Relaxed crystal structures

Sr3MnFeO7 (I4mm), relaxed in r2SCAN:
{"group": "I4mm", "cell": {"a": 3.83, "c": 19.914}, "sites": [["Sr", "2a", 0, 0, 0], ["Sr", "2a", 0, 0, 0.1823], ["Sr", "2a", 0, 0, 0.3651], ["Mn", "2a", 0, 0, 0.5856], ["Fe", "2a", 0, 0, 0.7783], ["O", "2a", 0, 0, 0.4912], ["O", "2a", 0, 0, 0.6832], ["O", "2a", 0, 0, 0.874], ["O", "4b", 0, 0.5, 0.0875], ["O", "4b", 0, 0.5, 0.2782]]}

MnFe2O6 (P312), relaxed in r2SCAN:
{"group": "P312", "cell": {"a": 4.746, "c": 4.299}, "sites": [["Fe", "1a", 0, 0, 0], ["Mn", "1d", "1/3", "2/3", 0.5], ["Fe", "1f", "2/3", "1/3", 0.5], ["O", "6l", 0.3514, 0.0048, 0.2633]]}

MnFe3O8 (C2/m), relaxed in r2SCAN:
{"group": "C2/m", "cell": {"a": 9.543, "b": 5.551, "c": 4.264, "beta": 90}, "sites": [["Fe", "2a", 0, 0, 0], ["Mn", "2d", 0, 0.5, 0.5], ["Fe", "4f", 0.25, 0.25, 0.5], ["O", "4i", 0.3306, 0, 0.2783], ["O", "4i", 0.8278, 0, 0.2659], ["O", "8j", 0.0875, 0.257, 0.2615]]}

MnFeO4 (P312), relaxed in r2SCAN:
{"group": "P312", "cell": {"a": 4.728, "c": 8.47}, "sites": [["Fe", "1a", 0, 0, 0], ["Mn", "1b", 0, 0, 0.5], ["Mn", "2h", "1/3", "2/3", 0.2525], ["Fe", "2i", "2/3", "1/3", 0.2547], ["O", "6l", 0.353, 0.0039, 0.1337], ["O", "6l", 0.996, 0.6599, 0.3739]]}

Fe3O5 (C2/c), relaxed in r2SCAN:
{"group": "C2/c", "cell": {"a": 9.997, "b": 4.885, "c": 7.131, "beta": 112.36}, "sites": [["Fe", "4b", 0.5, 0, 0.5], ["Fe", "8f", 0.634, 0.5016, 0.2336], ["O", "8f", 0.5853, 0.6774, 0.4545], ["O", "8f", 0.6812, 0.1514, 0.6487], ["O", "4e", 0.5, 0.2097, 0.25]]}
